Relaxed point defects in Ca3Ga2P4 (Pnnm)

Each is one defect in a periodic cell, named by the atoms that it adds and removes. Nearby atoms may have rearranged, and its site needn't be the most stable one. Unless it was free, the lattice is the bulk crystal's, which may come from another functional.

P in place of one Ca atom (Ca23Ga16P33, charge -4, atomic moments summing to 0.5 μB), loosely relaxed in r2SCAN:
72
Lattice="-6.471 0 8.0194 -6.471 0 -8.0194 0 -15.3078 0" pbc="T T T"
P -7.959 -10.164 -6.064
Ca -7.877 -4.667 -6.08
Ca -4.897 -10.686 -6.026
P -4.906 -5.14 -6.018
P -8.111 -14.373 -5.925
Ca -8.433 -12.162 -4.094
P -8.046 -6.607 -4.094
P -8.05 -2.634 -4.105
P -4.809 -12.824 -3.983
Ga -7.365 -8.908 -4.036
P -5.019 -8.699 -3.954
Ga -5.684 -6.396 -4.003
Ca -4.598 -3.025 -4.036
Ca -6.475 -15.266 -3.861
P -8.308 -10.01 -2.148
Ca -9.77 -7.585 -2.088
P -11.041 -0.941 -2.051
Ga -3.978 -14.073 -2.023
Ca -3.298 -7.815 -1.954
P -4.894 -5.219 -1.99
Ca -7.859 -4.649 -2.049
Ga -2.356 -1.358 -2.029
Ga -8.63 -1.254 -2.036
P -4.714 -1.055 -1.984
Ga -10.457 -13.921 -1.878
Ca -5.652 -11.03 -1.815
P -8.099 -13.649 -1.71
Ca -6.543 -15.216 -0.004
P -4.445 -12.897 -0.004
P -11.579 -12.837 -0.002
Ca -1.624 -12.337 -0.004
P -8.015 -12.208 -0.002
Ga -7.546 -9.02 -0.002
Ga -0.76 -8.979 -0.002
P -5.135 -8.803 -0.003
P -11.377 -8.616 -0.003
P -1.532 -6.711 -0.003
P -8.07 -6.641 -0.003
Ga -5.727 -6.46 -0.002
Ga -12.115 -6.35 -0.002
Ca -4.741 -3.054 -0.003
Ca -10.926 -2.976 -0.003
P -8.03 -2.638 -0.003
P -1.616 -2.528 -0.003
Ca -12.888 -0.088 -0.003
P -8.099 -13.651 1.704
Ca -5.651 -11.029 1.809
Ga -10.458 -13.921 1.874
Ca -3.299 -7.816 1.948
Ga -3.978 -14.072 2.016
P -4.894 -5.219 1.985
Ca -7.859 -4.649 2.043
Ga -2.356 -1.358 2.023
Ga -8.631 -1.254 2.028
P -4.714 -1.054 1.977
P -11.042 -0.941 2.044
P -8.309 -10.011 2.142
Ca -9.77 -7.586 2.083
Ca -6.475 -15.266 3.855
P -5.019 -8.699 3.948
P -4.809 -12.825 3.977
Ga -7.365 -8.908 4.029
Ga -5.683 -6.396 3.998
Ca -4.597 -3.025 4.03
Ca -8.433 -12.162 4.088
P -8.045 -6.608 4.087
P -8.05 -2.633 4.098
P -8.111 -14.374 5.918
Ca -4.897 -10.686 6.02
P -4.906 -5.141 6.013
P -7.959 -10.163 6.058
Ca -7.876 -4.666 6.074

P in place of one Ga atom (Ca24Ga15P33, charge +1, atomic moments summing to 0.5 μB), loosely relaxed in r2SCAN:
72
Lattice="-6.471 0 8.0194 -6.471 0 -8.0194 0 -15.3078 0" pbc="T T T"
Ca -5.078 -10.651 -6.016
P -8.08 -10.158 -6.016
P -4.858 -5.142 -6.017
Ca -7.871 -4.637 -6.016
P -4.77 -12.858 -4.102
Ca -8.387 -12.266 -4.024
Ga -7.31 -8.95 -4.016
P -4.958 -8.651 -4.013
P -7.974 -6.652 -4.014
Ga -5.626 -6.346 -4.012
Ca -4.629 -3.039 -4.003
P -8.097 -2.494 -4.019
Ca -6.509 -0.001 -4.012
P -8.198 -14.291 -2.014
P -1.73 -14.293 -2
Ga -10.541 -14.024 -2.012
Ga -4.073 -14.025 -2.003
Ca -5.07 -10.657 -2.013
P -8.071 -10.161 -2.017
Ca -9.7 -7.649 -2.006
Ca -3.229 -7.65 -2.008
P -4.853 -5.145 -2.008
Ca -7.861 -4.639 -2.013
Ga -8.87 -1.296 -2.015
Ga -2.403 -1.299 -1.993
P -11.223 -1 -2.001
P -4.755 -1.001 -2.012
P -4.908 -12.798 -0.01
Ca -1.917 -12.266 0.009
Ca -8.231 -12.241 -0.023
Ga -7.303 -8.95 -0.002
Ga -0.836 -8.953 0.002
P -11.429 -8.652 -0.001
P -4.957 -8.653 -0.007
P -7.972 -6.653 -0.005
P -1.505 -6.654 0
Ga -12.103 -6.347 -0.002
Ga -5.626 -6.349 -0.005
Ca -11.098 -3.039 -0.01
Ca -4.626 -3.033 -0.002
P -8.099 -2.508 -0.006
P -1.623 -2.498 0.006
Ca -6.494 -0.017 -0.013
Ca -0.038 -0.002 -0.003
P -11.241 -12.858 0.086
P -8.301 -14.299 2.004
P -1.76 -14.294 2.003
P -10.506 -14.068 2.002
Ga -4.113 -14.015 2.002
Ca -5.077 -10.65 2.003
P -8.072 -10.155 2.004
Ca -3.233 -7.651 2.003
Ca -9.698 -7.648 2.003
P -4.851 -5.148 2.001
Ca -7.849 -4.648 2.004
Ga -8.84 -1.372 2.006
Ga -2.42 -1.295 2
P -11.183 -0.957 2.003
P -4.776 -1.003 2.003
P -4.906 -12.799 4.014
Ca -8.23 -12.242 4.03
Ga -7.304 -8.947 4.007
P -4.955 -8.652 4.012
P -7.97 -6.651 4.011
Ga -5.619 -6.348 4.01
Ca -4.626 -3.033 4.008
P -8.099 -2.508 4.016
Ca -6.493 -0.017 4.021
Ca -5.069 -10.657 6.018
P -8.071 -10.161 6.021
P -4.853 -5.145 6.015
Ca -7.861 -4.641 6.019

Ca in place of one P atom (Ca25Ga16P31, charge +1), relaxed in r2SCAN:
72
Lattice="-6.471 0 8.0194 -6.471 0 -8.0194 0 -15.3078 0" pbc="T T T"
Ca -5.308 -10.739 -6.014
Ca -7.761 -4.612 -6.015
Ca -4.491 -3.003 -4.09
Ca -8.246 -12.346 -3.964
Ga -7.323 -8.936 -4.039
P -4.959 -8.733 -4.01
P -7.951 -6.645 -4.019
Ga -5.593 -6.385 -4.014
P -8.056 -2.483 -4.014
Ca -6.424 -0.037 -4.042
P -5.123 -12.768 -3.886
P -1.787 -14.251 -2.197
P -8.111 -10.11 -2.054
Ga -10.628 -14.044 -1.991
Ga -4.162 -14.043 -2.02
P -1.64 -10.107 -1.959
Ca -9.708 -7.656 -1.999
Ca -3.237 -7.654 -2.01
P -11.298 -5.167 -1.981
P -4.831 -5.169 -2.03
Ca -7.806 -4.645 -2.017
Ga -8.824 -1.325 -1.969
Ga -2.359 -1.324 -2.042
P -11.17 -1.066 -1.972
P -4.704 -1.066 -2.041
Ca -5.261 -10.678 -1.9
P -8.253 -14.25 -1.813
Ca -8.942 -11.931 -0.175
P -11.597 -12.768 -0.128
Ca -6.42 -0.238 -0.115
Ca -1.778 -12.344 -0.046
Ga -7.278 -8.949 -0.007
Ga -0.854 -8.937 0.032
P -11.434 -8.737 -0.001
P -4.944 -8.639 0.006
P -7.977 -6.683 0.012
P -1.472 -6.644 0.007
Ga -12.056 -6.384 0.003
Ga -5.632 -6.344 -0.01
Ca -4.559 -3.1 -0.016
P -8.048 -2.582 -0.035
P -1.584 -2.484 0.001
Ca -12.895 -0.038 0.027
P -4.877 -12.898 0.077
Ca -10.961 -3.003 0.08
P -1.684 -14.338 2.003
Ga -3.986 -14.121 2
Ga -10.265 -13.806 2.001
Ca -7.026 -13.247 2
Ca -4.78 -10.603 2.005
P -7.919 -10.298 2.004
P -1.694 -10.161 2.007
Ca -9.689 -7.744 2.004
Ca -3.231 -7.561 2.002
P -11.27 -5.199 2.006
P -4.871 -5.153 2.004
Ca -7.871 -4.638 2.006
Ga -2.389 -1.344 2.003
P -4.754 -1.074 2.004
Ga -8.53 -1.038 2
P -10.942 -0.815 2.003
P -4.874 -12.903 3.928
Ga -7.268 -8.952 4.013
P -4.934 -8.639 4.003
P -7.973 -6.688 3.998
Ga -5.625 -6.344 4.02
Ca -4.561 -3.099 4.023
P -8.049 -2.577 4.043
Ca -6.421 -0.236 4.123
Ca -8.937 -11.935 4.182
Ca -5.263 -10.68 5.906
Ca -7.804 -4.644 6.022

Ca in place of one P atom (Ca25Ga16P31, charge +3), relaxed in r2SCAN:
72
Lattice="-6.471 0 8.0194 -6.471 0 -8.0194 0 -15.3078 0" pbc="T T T"
Ca -5.247 -10.7 -6.013
Ca -7.763 -4.61 -6.015
Ga -7.297 -8.907 -4.057
P -4.951 -12.865 -4.007
Ca -8.26 -12.315 -4.007
P -4.937 -8.717 -4.012
P -7.944 -6.628 -4.015
Ga -5.588 -6.377 -4.012
Ca -4.581 -3.064 -4.041
P -8.106 -2.482 -4.006
Ca -6.491 -0.052 -3.994
P -1.747 -14.249 -2.136
P -8.072 -10.105 -2.088
Ga -10.593 -14.072 -1.987
Ga -4.111 -14.072 -2.022
Ca -9.698 -7.65 -2.007
Ca -3.226 -7.647 -2.003
P -11.311 -5.162 -1.997
P -4.842 -5.163 -2.014
Ca -7.838 -4.643 -1.993
Ga -8.86 -1.303 -1.99
Ga -2.38 -1.304 -2.024
P -11.198 -1.06 -1.973
P -4.719 -1.059 -2.037
P -8.227 -14.249 -1.872
Ca -5.2 -10.663 -1.947
P -1.603 -10.104 -1.93
Ca -8.792 -11.949 -0.252
Ca -6.425 -0.192 -0.136
P -11.427 -12.864 0
P -4.844 -12.872 0.038
Ca -1.789 -12.314 -0.002
Ga -7.258 -8.959 -0.03
Ga -0.833 -8.91 0.045
P -11.415 -8.721 0.001
P -4.937 -8.639 -0.002
P -7.972 -6.696 0.009
P -1.467 -6.627 0.004
Ga -12.054 -6.377 0.002
Ga -5.63 -6.346 -0.007
Ca -11.053 -3.063 0.032
Ca -4.568 -3.096 -0.002
P -8.109 -2.463 0.027
P -1.631 -2.486 -0.008
Ca -0.021 -0.053 -0.013
P -1.679 -14.331 2.005
Ga -10.465 -14.05 2.006
Ga -3.963 -14.11 2.001
Ca -6.836 -13.093 1.999
Ca -4.717 -10.555 2.004
P -7.891 -10.354 2.002
P -1.661 -10.142 2.007
Ca -9.685 -7.728 2.003
Ca -3.225 -7.533 2.003
P -11.26 -5.197 2.006
P -4.89 -5.144 2.003
Ca -7.88 -4.665 2.004
Ga -2.413 -1.325 2
Ga -8.853 -1.159 2.006
P -11.202 -0.991 2.006
P -4.811 -1.028 2.003
P -4.846 -12.874 3.967
Ga -7.252 -8.96 4.03
P -4.93 -8.639 4.01
P -7.967 -6.698 3.999
Ga -5.622 -6.347 4.016
Ca -4.571 -3.095 4.009
P -8.106 -2.466 3.98
Ca -6.425 -0.19 4.14
Ca -8.784 -11.955 4.258
Ca -5.205 -10.664 5.954
Ca -7.835 -4.645 6

Ca in place of one P atom (Ca25Ga16P31, charge +5), relaxed in r2SCAN:
72
Lattice="-6.471 0 8.0194 -6.471 0 -8.0194 0 -15.3078 0" pbc="T T T"
P -7.744 -10.244 -6.07
Ca -7.831 -4.645 -6.03
Ca -4.755 -10.514 -5.812
Ca -8.281 -12.292 -4.108
P -4.818 -12.811 -3.956
Ga -7.263 -8.916 -4.014
P -7.937 -6.667 -4.049
Ga -5.594 -6.312 -3.993
Ca -4.607 -3.065 -3.974
P -8.085 -2.509 -4.016
Ca -6.506 -0.049 -4.032
P -4.921 -8.6 -3.929
Ga -10.364 -14.311 -2.583
Ca -5.441 -10.688 -2.148
P -8.19 -14.297 -2.007
P -8.189 -10.164 -2.035
Ca -9.664 -7.552 -2.043
Ca -3.182 -7.646 -1.974
P -11.29 -5.153 -2.011
P -4.802 -5.181 -1.982
Ca -7.791 -4.657 -2.033
Ga -8.797 -1.379 -1.979
Ga -2.423 -1.33 -2.005
P -11.182 -1.047 -2.004
P -4.74 -0.963 -2.016
P -1.68 -14.304 -1.896
Ga -4.048 -14.002 -1.887
P -5.042 -12.793 0
Ca -0.597 -12.522 -0.001
Ca -8.019 -12.287 0
Ca -3.116 -10.768 0.001
Ga -7.38 -8.957 0
Ga -0.576 -8.898 0
P -4.979 -8.779 0
P -11.228 -8.72 0
P -7.919 -6.666 0
P -1.414 -6.698 0
Ga -5.589 -6.369 0
Ga -12.022 -6.348 0
Ca -10.891 -3.149 0
Ca -4.686 -3.037 0
P -1.76 -2.603 0
P -8.004 -2.544 0
Ca -0.115 -0.444 0
Ca -6.467 -0.075 0
P -1.68 -14.304 1.896
Ga -4.049 -14.002 1.888
P -8.19 -14.297 2.007
P -8.189 -10.165 2.036
Ca -9.664 -7.552 2.043
Ca -3.182 -7.646 1.974
P -11.289 -5.153 2.011
P -4.802 -5.182 1.982
Ca -7.791 -4.657 2.033
Ga -8.797 -1.38 1.978
Ga -2.424 -1.329 2.004
P -11.182 -1.047 2.004
P -4.741 -0.963 2.016
Ca -5.44 -10.688 2.148
Ga -10.364 -14.311 2.583
P -4.921 -8.6 3.929
P -4.818 -12.811 3.956
Ga -7.263 -8.916 4.014
P -7.937 -6.667 4.049
Ga -5.594 -6.312 3.993
Ca -4.607 -3.065 3.974
P -8.085 -2.509 4.015
Ca -6.506 -0.049 4.032
Ca -8.281 -12.293 4.108
Ca -4.756 -10.514 5.812
Ca -7.831 -4.645 6.03
P -7.745 -10.244 6.07

Ca in place of one P atom (Ca25Ga16P31, charge -1), relaxed in r2SCAN:
72
Lattice="-6.471 0 8.0194 -6.471 0 -8.0194 0 -15.3078 0" pbc="T T T"
P -7.851 -10.279 -6.042
Ca -7.756 -4.668 -6.042
P -4.806 -5.021 -5.916
Ca -4.728 -10.679 -5.567
Ca -6.482 -15.277 -4.019
Ca -8.286 -12.327 -4.048
Ga -7.254 -8.951 -4.01
P -7.97 -6.681 -4.003
Ga -5.599 -6.266 -3.961
Ca -4.614 -2.973 -3.955
P -8.092 -2.465 -4.05
P -4.913 -8.551 -3.908
P -4.833 -12.833 -3.839
P -8.122 -10.159 -2.054
P -8.255 -14.301 -2.022
Ca -5.298 -10.682 -1.989
P -4.816 -5.15 -1.952
Ca -7.937 -4.621 -2.035
Ga -8.908 -1.27 -2.029
Ga -2.404 -1.263 -1.978
P -11.232 -0.998 -2.022
P -4.749 -0.959 -1.974
P -1.693 -14.206 -1.865
Ga -4.117 -13.99 -1.929
Ga -10.681 -13.868 -1.917
Ca -3.107 -7.725 -1.92
Ca -9.814 -7.637 -1.886
P -5.108 -12.834 0
Ca -12.544 -12.276 0
Ca -8.599 -12.316 0
Ca -2.544 -12.042 0
P -11.113 -9.558 0
Ga -0.472 -9.057 0
Ga -7.367 -8.957 0
P -4.977 -8.708 0
P -1.23 -6.787 0
P -7.956 -6.644 0
Ga -11.775 -6.409 0
Ga -5.619 -6.353 0
Ca -11.044 -3.028 0
Ca -4.676 -3.015 0
P -8.108 -2.509 0
P -1.689 -2.529 0
Ca -0.025 -0.227 0
Ca -6.58 -0.018 0
P -1.693 -14.206 1.865
Ga -4.117 -13.99 1.929
Ga -10.681 -13.868 1.917
Ca -3.107 -7.725 1.92
Ca -9.814 -7.637 1.887
P -8.255 -14.301 2.022
Ca -5.298 -10.682 1.989
P -4.816 -5.151 1.951
Ca -7.936 -4.621 2.035
Ga -8.909 -1.27 2.029
Ga -2.405 -1.263 1.978
P -11.233 -0.998 2.022
P -4.749 -0.96 1.974
P -8.122 -10.159 2.054
P -4.833 -12.833 3.839
P -4.913 -8.551 3.908
Ca -6.482 -15.277 4.019
Ca -8.286 -12.327 4.048
Ga -7.254 -8.951 4.01
P -7.97 -6.681 4.002
Ga -5.599 -6.266 3.961
Ca -4.613 -2.974 3.955
P -8.092 -2.465 4.05
Ca -4.728 -10.679 5.567
P -4.806 -5.021 5.916
P -7.851 -10.279 6.042
Ca -7.756 -4.668 6.042

Ca in place of one P atom (Ca25Ga16P31, charge -3), relaxed in r2SCAN:
72
Lattice="-6.471 0 8.0194 -6.471 0 -8.0194 0 -15.3078 0" pbc="T T T"
Ca -5.29 -10.736 -6.161
Ca -7.676 -4.62 -6.049
Ca -8.34 -12.397 -4.169
Ca -6.464 -15.267 -4.112
P -5.409 -12.699 -4.127
Ga -7.382 -9.085 -4.104
P -7.88 -6.704 -4.055
P -7.944 -2.523 -4.073
P -4.977 -8.875 -3.952
Ga -5.538 -6.466 -4.002
Ca -4.585 -2.914 -4.024
Ca -3.07 -11.405 -3.527
P -8.434 -10.282 -2.341
Ga -2.375 -1.143 -2.122
P -8.222 -14.347 -1.976
Ga -10.568 -14.074 -2.036
Ca -9.635 -7.678 -2.01
Ca -3.166 -7.679 -2.006
P -4.825 -5.2 -2.044
P -11.209 -5.148 -2.006
Ca -7.772 -4.719 -1.997
Ga -8.743 -1.378 -2.014
P -11.085 -1.149 -2
P -4.692 -0.795 -1.998
Ga -4.136 -13.664 -1.867
Ca -5.643 -10.813 -1.742
Ca -1.686 -12.36 -0.263
P -11.434 -12.774 -0.168
Ca -8.493 -12.085 -0.072
Ca -4.579 -3.047 -0.113
P -8.001 -2.613 -0.061
P -1.57 -2.484 -0.082
Ca -12.85 -0.015 -0.084
Ga -0.785 -8.867 0.037
P -4.731 -8.659 -0.017
P -11.361 -8.645 0.008
P -7.922 -6.745 0.029
P -1.408 -6.578 -0.015
Ga -5.589 -6.462 -0.025
Ga -11.983 -6.337 0.008
Ca -6.533 -0.133 0.011
Ga -7.249 -9.13 0.06
Ca -10.896 -3.002 0.088
P -5.648 -12.841 0.49
P -1.837 -14.351 1.776
P -1.669 -10.161 1.86
Ga -2.35 -1.364 1.9
Ga -4.196 -14.091 1.963
Ca -5.046 -10.587 2.031
Ca -3.172 -7.58 1.956
P -11.196 -5.201 2.045
P -4.838 -5.155 1.952
Ca -7.855 -4.651 1.983
P -4.689 -1.172 1.962
P -11.003 -0.827 1.983
Ga -10.368 -13.708 2.07
Ca -9.616 -7.824 2.062
Ga -8.61 -1.018 2.059
P -8.091 -10.393 2.398
Ca -7.381 -13.162 2.899
P -4.785 -12.94 3.986
P -4.883 -8.583 3.984
P -7.929 -6.647 4.015
Ga -5.581 -6.324 3.98
Ca -4.341 -3.173 3.972
P -8.186 -2.621 4.031
Ca -6.317 -0.499 4.045
Ga -7.212 -8.942 4.087
P -7.911 -14.269 5.62
Ca -4.96 -10.68 5.891
Ca -7.738 -4.607 5.999
P -7.863 -10.033 6.12

Ca in place of one P atom (Ca25Ga16P31, charge +2, atomic moments summing to 0.5 μB), loosely relaxed in r2SCAN:
72
Lattice="-6.471 0 8.0194 -6.471 0 -8.0194 0 -15.3078 0" pbc="T T T"
Ca -5.285 -10.714 -6.014
Ca -7.761 -4.614 -6.015
Ca -4.54 -3.03 -4.067
Ca -8.254 -12.333 -3.985
Ga -7.314 -8.924 -4.048
P -4.952 -8.725 -4.01
P -7.948 -6.638 -4.017
Ga -5.591 -6.381 -4.014
P -8.075 -2.482 -4.011
Ca -6.454 -0.04 -4.022
P -5.047 -12.808 -3.945
P -1.768 -14.25 -2.17
P -8.096 -10.109 -2.069
Ga -10.61 -14.053 -1.985
Ga -4.139 -14.051 -2.022
Ca -9.705 -7.652 -2.002
Ca -3.234 -7.651 -2.008
P -11.303 -5.163 -1.988
P -4.835 -5.164 -2.025
Ca -7.818 -4.647 -2.006
Ga -8.836 -1.312 -1.98
Ga -2.369 -1.312 -2.03
P -11.179 -1.061 -1.973
P -4.711 -1.059 -2.039
Ca -5.237 -10.672 -1.925
P -1.625 -10.107 -1.947
P -8.238 -14.249 -1.84
Ca -8.873 -11.94 -0.204
P -11.521 -12.806 -0.066
Ca -6.422 -0.216 -0.122
Ca -1.784 -12.331 -0.027
Ga -7.271 -8.954 -0.017
Ga -0.849 -8.926 0.038
P -11.43 -8.728 -0.002
P -4.943 -8.639 0.002
P -7.975 -6.689 0.011
P -1.471 -6.636 0.005
Ga -12.055 -6.38 0.002
Ga -5.631 -6.345 -0.01
Ca -4.559 -3.1 -0.01
P -8.068 -2.532 -0.01
P -1.601 -2.485 -0.004
Ca -12.924 -0.04 0.009
P -4.864 -12.885 0.06
Ca -11.01 -3.03 0.057
P -1.684 -14.335 2.003
Ga -3.979 -14.114 1.999
Ga -10.325 -13.904 2.002
Ca -6.941 -13.163 2.002
Ca -4.754 -10.58 2.005
P -7.907 -10.32 2.003
P -1.684 -10.155 2.007
Ca -9.69 -7.741 2.003
Ca -3.23 -7.549 2.002
P -11.264 -5.196 2.006
P -4.88 -5.15 2.003
Ca -7.871 -4.658 2.005
Ga -2.399 -1.334 2.001
Ga -8.69 -1.145 2.008
P -4.78 -1.054 2.003
P -11.054 -0.886 2.004
P -4.861 -12.891 3.946
Ga -7.259 -8.957 4.022
P -4.932 -8.639 4.007
P -7.97 -6.694 3.997
Ga -5.623 -6.345 4.018
Ca -4.559 -3.099 4.017
P -8.068 -2.534 4.022
Ca -6.422 -0.216 4.131
Ca -8.87 -11.943 4.211
Ca -5.239 -10.674 5.93
Ca -7.816 -4.649 6.012

Ca in place of one P atom (Ca25Ga16P31, charge +4, atomic moments summing to 0.3 μB), relaxed in r2SCAN:
72
Lattice="-6.471 0 8.0194 -6.471 0 -8.0194 0 -15.3078 0" pbc="T T T"
P -7.756 -10.238 -6.066
Ca -7.829 -4.646 -6.028
Ca -4.747 -10.555 -5.868
Ca -8.3 -12.301 -4.109
P -4.823 -12.81 -3.964
Ga -7.259 -8.922 -4.019
P -7.934 -6.668 -4.048
Ga -5.587 -6.329 -3.992
Ca -4.601 -3.057 -3.978
P -8.08 -2.504 -4.021
Ca -6.489 -0.032 -4.041
P -4.915 -8.623 -3.944
Ga -10.427 -14.205 -2.396
Ca -5.445 -10.709 -2.147
P -8.187 -14.304 -2.02
P -8.186 -10.16 -2.038
Ca -3.178 -7.671 -1.976
Ca -9.664 -7.556 -2.044
P -4.799 -5.188 -1.982
P -11.288 -5.148 -2.019
Ca -7.79 -4.654 -2.029
Ga -8.802 -1.361 -1.994
Ga -2.416 -1.313 -2
P -11.177 -1.038 -1.999
P -4.74 -0.968 -2.015
P -1.685 -14.286 -1.884
Ga -4.059 -14.001 -1.901
P -5.089 -12.805 0
Ca -0.417 -12.522 0
Ca -8.156 -12.312 0
Ca -3.082 -10.881 0
Ga -7.366 -8.972 0
Ga -0.588 -8.898 0
P -4.958 -8.812 0
P -11.238 -8.673 0
P -7.906 -6.676 0
P -1.421 -6.691 0
Ga -5.575 -6.386 0
Ga -12.02 -6.346 0
Ca -10.902 -3.135 0
Ca -4.678 -3.035 0
P -1.746 -2.592 0
P -8.015 -2.541 0
Ca -0.094 -0.412 0
Ca -6.48 -0.07 0
P -1.685 -14.286 1.884
Ga -4.059 -14.001 1.901
P -8.187 -14.304 2.019
P -8.186 -10.161 2.038
Ca -3.178 -7.671 1.976
Ca -9.664 -7.556 2.044
P -4.799 -5.188 1.982
P -11.288 -5.148 2.019
Ca -7.79 -4.654 2.029
Ga -8.802 -1.361 1.994
Ga -2.416 -1.313 2
P -11.177 -1.038 1.999
P -4.74 -0.968 2.015
Ca -5.445 -10.709 2.147
Ga -10.427 -14.206 2.396
P -4.915 -8.622 3.944
P -4.823 -12.811 3.964
Ga -7.259 -8.922 4.019
P -7.934 -6.668 4.048
Ga -5.587 -6.329 3.993
Ca -4.601 -3.057 3.978
P -8.079 -2.504 4.021
Ca -6.489 -0.032 4.041
Ca -8.3 -12.301 4.109
Ca -4.747 -10.554 5.868
Ca -7.829 -4.646 6.029
P -7.756 -10.238 6.066

Ca in place of one P atom (Ca25Ga16P31, charge -2, atomic moments summing to 0.4 μB), relaxed in r2SCAN:
72
Lattice="-6.471 0 8.0194 -6.471 0 -8.0194 0 -15.3078 0" pbc="T T T"
P -7.866 -10.259 -6.039
Ca -7.75 -4.654 -6.039
P -4.808 -5.019 -5.9
Ca -4.723 -10.7 -5.607
Ca -6.471 -15.269 -4.036
Ca -8.304 -12.325 -4.044
Ga -7.258 -8.95 -4.013
P -7.975 -6.675 -4.003
Ga -5.602 -6.275 -3.964
Ca -4.602 -2.975 -3.95
P -8.075 -2.476 -4.048
P -4.916 -8.564 -3.918
P -4.839 -12.83 -3.843
P -8.129 -10.153 -2.054
P -8.244 -14.319 -2.027
Ca -5.302 -10.679 -1.994
P -4.822 -5.156 -1.954
Ca -7.928 -4.627 -2.035
Ga -8.889 -1.283 -2.033
Ga -2.399 -1.247 -1.984
P -11.21 -1.02 -2.026
P -4.746 -0.956 -1.976
P -1.688 -14.18 -1.851
Ga -4.121 -13.98 -1.924
Ga -10.691 -13.863 -1.884
Ca -3.111 -7.723 -1.924
Ca -9.827 -7.635 -1.88
P -5.13 -12.811 0
Ca -12.555 -12.338 0
Ca -8.556 -12.337 0
Ca -2.55 -12.032 0
P -11.159 -9.522 0
Ga -7.369 -8.966 0
Ga -0.5 -9.043 0
P -4.979 -8.704 0
P -1.251 -6.758 0
P -7.959 -6.646 0
Ga -11.786 -6.404 0
Ga -5.62 -6.356 0
Ca -11.024 -3.035 0
Ca -4.663 -3.014 0
P -8.088 -2.525 0
P -1.693 -2.529 0
Ca -0.009 -0.243 0
Ca -6.573 -0.024 0
P -1.688 -14.18 1.851
Ga -4.122 -13.98 1.924
Ga -10.691 -13.863 1.885
Ca -3.111 -7.723 1.924
Ca -9.827 -7.635 1.88
P -8.244 -14.318 2.027
Ca -5.302 -10.679 1.994
P -4.822 -5.156 1.953
Ca -7.928 -4.627 2.035
Ga -8.889 -1.283 2.033
Ga -2.399 -1.247 1.984
P -11.21 -1.021 2.025
P -4.746 -0.956 1.976
P -8.129 -10.153 2.054
P -4.839 -12.83 3.843
P -4.916 -8.564 3.918
Ca -6.471 -15.269 4.036
Ca -8.303 -12.325 4.044
Ga -7.258 -8.95 4.013
P -7.975 -6.676 4.003
Ga -5.603 -6.275 3.964
Ca -4.603 -2.975 3.95
P -8.075 -2.476 4.048
Ca -4.723 -10.699 5.606
P -4.808 -5.019 5.9
P -7.866 -10.259 6.039
Ca -7.75 -4.654 6.039

Ca in place of one Ga atom (Ca25Ga15P32, charge -1), loosely relaxed in r2SCAN:
72
Lattice="-6.471 0 8.0194 -6.471 0 -8.0194 0 -15.3078 0" pbc="T T T"
Ca -5.105 -10.661 -6.014
Ca -7.812 -4.616 -6.016
Ca -8.208 -12.302 -3.991
Ga -7.316 -8.954 -3.999
P -4.964 -8.662 -3.994
P -7.982 -6.643 -4.011
Ga -5.63 -6.374 -4.011
Ca -4.588 -3.103 -3.991
P -8.114 -2.535 -3.993
Ca -6.506 -0.082 -3.966
P -4.975 -12.646 -3.788
P -8.221 -14.318 -1.992
P -1.748 -14.318 -2.022
Ga -10.579 -13.956 -2.033
Ga -4.107 -13.956 -1.983
P -8.105 -10.132 -1.992
P -1.632 -10.133 -2.02
Ca -9.712 -7.642 -2.013
Ca -3.241 -7.644 -2
P -4.865 -5.159 -1.994
Ca -7.849 -4.619 -2.002
Ga -8.878 -1.31 -1.979
Ga -2.397 -1.311 -2.031
P -11.208 -1.002 -2.005
P -4.73 -1.002 -2.011
Ca -5.088 -10.632 -1.91
P -11.442 -12.648 -0.222
P -4.801 -12.788 0.039
Ca -8.322 -12.282 -0.012
Ca -1.742 -12.302 -0.022
Ga -0.839 -8.957 -0.013
Ga -7.319 -8.939 0.008
P -11.433 -8.664 -0.019
P -4.969 -8.616 0.031
P -7.993 -6.637 0.003
P -1.507 -6.645 -0.002
Ga -12.101 -6.375 -0.003
Ga -5.644 -6.333 0.011
Ca -11.061 -3.103 -0.023
Ca -4.622 -3.014 -0.003
P -8.087 -2.504 0.007
P -1.638 -2.536 -0.016
Ca -6.429 -0.006 -0.002
P -8.013 -14.325 2.003
P -1.678 -14.329 2.004
Ca -10.67 -14.021 2.008
Ga -4.046 -13.997 1.997
Ca -5.043 -10.679 2.003
P -8.08 -10.156 2.005
P -1.616 -10.15 2.004
Ca -9.715 -7.664 2.003
Ca -3.226 -7.629 2.002
P -11.318 -5.204 2.003
P -4.87 -5.126 1.999
Ca -7.877 -4.606 2.003
P -11.321 -1.296 2.004
Ga -8.933 -1.252 2.005
Ga -2.371 -1.321 2.005
P -4.695 -1.007 2.003
P -4.802 -12.794 3.961
Ca -8.307 -12.283 4.019
Ga -7.32 -8.938 4.001
P -4.967 -8.614 3.974
P -7.995 -6.638 4.003
Ga -5.645 -6.332 3.986
Ca -4.624 -3.016 4.006
P -8.086 -2.507 4.001
Ca -6.431 -0.009 4.005
Ca -5.084 -10.633 5.914
P -4.867 -5.162 5.995
Ca -7.849 -4.621 6.009
Ca -6.505 -0.079 7.975
